Relaxed point defects in Mn4Ni4TaTi7O24 (R3)

Each is one defect in a periodic cell, named by the atoms that it adds and removes. Nearby atoms may have rearranged, and its site needn't be the most stable one. Unless it was free, the lattice is the bulk crystal's, which may come from another functional.

One O vacancy (Mn8Ni8O47Ta2Ti14, net moment 6 μB), relaxed in r2SCAN:
79
Lattice="5.0943 8.8236 0 5.0943 -8.8236 0 0 29.4119 -9.3525" pbc="T T T"
Mn 2.533 30.894 -9.017
Mn 7.614 30.867 -9.022
Mn 5.087 35.296 -9.02
Mn 5.098 26.494 -8.943
O 4.457 22.186 -8.221
O 6.643 23.686 -8.155
O 4.22 24.819 -8.168
O 7 26.519 -8.179
O 6.691 29.161 -8.215
O 4.422 30.973 -8.162
O 4.053 19.245 -8.138
O 6.757 20.388 -8.144
O 1.541 23.648 -8.138
O 9.342 24.794 -8.144
O 1.867 26.555 -8.136
O 4.037 28.066 -8.142
Ti 2.54 25.003 -7.307
Ti 7.692 24.991 -7.319
Ti 5.068 29.43 -7.331
Ta 4.996 20.644 -7.201
Ti 5.128 14.672 -6.683
Ti 2.461 19.073 -6.711
Ti 7.652 19.131 -6.703
Ti 5.09 23.64 -6.715
O 5.852 13.107 -5.986
O 3.435 23.762 -5.968
O 3.406 14.828 -5.927
O 6.063 16.112 -5.915
O 3.295 17.573 -5.918
O 8.368 17.602 -5.923
O 0.76 19.212 -5.942
O 5.908 19.279 -5.908
O 8.581 20.546 -5.931
O 5.863 22.041 -5.944
O 6.069 24.988 -5.921
Ni 2.974 21.124 -5.792
Ni 5.063 8.836 -4.904
Ni 2.544 13.241 -4.921
Ni 5.096 17.653 -4.918
Mn 5.19 11.775 -4.393
Mn 7.664 16.105 -4.389
Mn 2.518 16.194 -4.366
Mn 5.016 20.621 -4.289
O 6.777 5.686 -3.454
O 4.436 7.449 -3.465
O 1.546 8.94 -3.472
O 6.614 8.952 -3.46
O 4.226 10.117 -3.471
O 1.866 11.849 -3.458
O 4.09 13.338 -3.505
O 4.416 16.266 -3.484
O 4.151 4.542 -3.368
O 9.32 10.078 -3.444
O 6.995 11.815 -3.422
O 6.786 14.561 -3.398
Ti 2.561 10.282 -2.66
Ti 5.104 5.924 -2.611
Ti 7.614 10.295 -2.615
Ta 5.103 14.695 -2.586
Ti 2.638 4.394 -2.117
Ti 5.076 0.075 -2.021
Ti 7.58 4.368 -2.022
Ti 5.089 8.835 -2.017
O 8.378 2.867 -1.257
O 0.85 4.545 -1.267
O 3.375 8.959 -1.254
O 5.797 -1.527 -1.238
O 3.392 0.126 -1.229
O 6.054 1.436 -1.245
O 3.301 2.87 -1.241
O 5.944 4.544 -1.208
O 3.523 5.834 -1.24
O 8.591 5.805 -1.246
O 5.83 7.301 -1.23
O 6.061 10.237 -1.239
Ni 5.108 -5.854 -0.268
Ni 7.627 -1.485 -0.263
Ni 2.53 -1.467 -0.225
Ni 5.087 2.947 -0.225
